Relaxed structures: Cc Cu2SiS3(010) on R-3m GeSb2Te4(0001)

3 cells of Cu2SiS3(010) on 7 of GeSb2Te4(0001), with [101] along [10-10]; the film is strained by +0.4% and −2.3% in the plane and +1.0% along its normal. The learned potential PET-MAD placed the film on the substrate, for up to three pairs of terminations. DFT then relaxed up to 6 Å on each side of the interface, with the rest of the substrate held and the rest of the film rigid, and the same atoms of each slab alone.

The strained slab of Cc Cu2SiS3(010) alone (48 Cu, 72 S and 24 Si atoms), relaxed in r2SCAN+rVV10:
144
Lattice="0 7.3783 0 -14.9094 -3.6891 0 0 0 34.56" pbc="T T F"
S -14.852 -0.541 6.694
S -4.908 -0.528 6.698
S -9.88 3.164 6.698
S -9.781 -0.715 6.823
S -14.747 2.958 6.828
S -4.812 2.97 6.823
Si -10.598 -2.471 7.58
Cu -10.6 1.228 7.567
Si -5.628 1.213 7.58
Cu -0.659 1.211 7.566
Cu -5.629 4.915 7.567
Si -0.657 4.89 7.582
Cu -13.769 -0.496 8.681
Cu -3.823 -0.512 8.686
Cu -8.795 3.184 8.685
S -12.332 -2.381 8.757
Cu -8.667 -0.602 8.821
S -7.362 1.3 8.757
Cu -13.633 3.097 8.827
Cu -3.698 3.082 8.821
S -2.392 4.983 8.756
S -12.294 1.242 9.029
S -2.354 1.233 9.029
S -7.324 4.926 9.029
Cu -11.133 -2.469 10.684
Cu -6.163 1.219 10.684
Si -11.111 1.378 10.747
Si -1.171 1.377 10.746
Cu -1.193 4.908 10.684
Si -6.141 5.066 10.747
S -14.797 -0.658 10.752
S -4.858 -0.657 10.752
S -9.902 -0.497 10.837
S -9.828 3.033 10.753
S -14.872 3.191 10.837
S -4.933 3.191 10.837
S -12.4 1.34 12.533
S -2.461 1.34 12.533
S -7.431 5.029 12.533
S -12.317 -2.5 12.637
Si -8.614 -0.471 12.643
S -7.347 1.189 12.637
Si -13.584 3.218 12.643
Si -3.644 3.218 12.643
S -2.377 4.878 12.637
Cu -13.607 -0.626 12.681
Cu -3.667 -0.626 12.681
Cu -8.637 3.063 12.681
S -9.807 -0.617 14.358
Cu -11.113 1.225 14.42
Cu -1.173 1.225 14.42
S -14.776 3.072 14.358
S -4.837 3.072 14.358
Cu -6.143 4.914 14.42
Cu -11.12 -2.466 14.558
S -14.775 -0.614 14.62
S -4.836 -0.614 14.62
Cu -6.151 1.223 14.558
S -9.806 3.075 14.62
Cu -1.181 4.912 14.558
Cu -8.638 -0.629 16.295
Si -13.581 -0.47 16.333
Si -3.641 -0.47 16.333
S -12.314 1.189 16.341
S -2.374 1.189 16.341
Cu -13.608 3.06 16.295
Cu -3.669 3.06 16.295
Si -8.611 3.219 16.333
S -7.344 4.878 16.341
S -12.403 -2.352 16.445
S -7.433 1.337 16.445
S -2.464 5.027 16.445
S -14.885 -0.505 18.121
S -4.946 -0.505 18.121
S -9.916 3.184 18.121
Si -11.099 -2.316 18.231
S -9.832 -0.656 18.225
Si -6.129 1.373 18.231
S -14.802 3.033 18.225
S -4.862 3.034 18.225
Si -1.159 5.063 18.231
Cu -11.122 1.218 18.269
Cu -1.183 1.218 18.269
Cu -6.152 4.907 18.269
S -12.291 -2.462 19.946
S -7.322 1.228 19.946
S -2.352 4.917 19.946
Cu -13.598 -0.62 20.008
Cu -3.658 -0.62 20.008
Cu -8.628 3.07 20.008
Cu -8.636 -0.621 20.146
Cu -13.605 3.068 20.146
Cu -3.666 3.068 20.146
S -12.29 1.231 20.208
S -2.351 1.231 20.208
S -7.321 4.92 20.208
Cu -11.123 -2.474 21.883
S -14.799 -0.656 21.929
S -4.859 -0.656 21.929
Cu -6.154 1.215 21.883
Si -11.096 1.374 21.921
Si -1.156 1.374 21.921
S -9.829 3.033 21.929
Cu -1.184 4.904 21.883
Si -6.126 5.064 21.921
S -9.918 -0.507 22.033
S -14.888 3.182 22.033
S -4.949 3.182 22.033
S -12.389 1.347 23.723
S -2.449 1.347 23.723
S -7.419 5.036 23.723
S -12.321 -2.508 23.806
Si -8.631 -0.477 23.831
S -7.351 1.181 23.806
Si -13.601 3.212 23.831
Si -3.661 3.213 23.831
S -2.381 4.87 23.806
Cu -13.607 -0.618 23.873
Cu -3.668 -0.618 23.873
Cu -8.638 3.071 23.873
S -9.819 -0.61 25.538
S -14.789 3.079 25.538
S -4.849 3.079 25.538
Cu -11.176 1.238 25.723
Cu -1.237 1.238 25.723
Cu -6.207 4.928 25.723
S -14.807 -0.555 25.796
S -4.868 -0.555 25.796
S -9.837 3.134 25.796
Cu -11.302 -2.359 25.863
Cu -6.333 1.33 25.863
Cu -1.363 5.019 25.863
Si -13.102 -0.633 26.995
Cu -8.104 -0.615 26.969
Si -3.162 -0.633 26.995
Cu -13.073 3.075 26.969
Si -8.132 3.056 26.995
Cu -3.134 3.075 26.969
S -12.282 1.117 27.728
S -2.343 1.117 27.728
S -7.312 4.806 27.728
S -12.381 -2.364 27.864
S -7.411 1.325 27.864
S -2.441 5.014 27.864
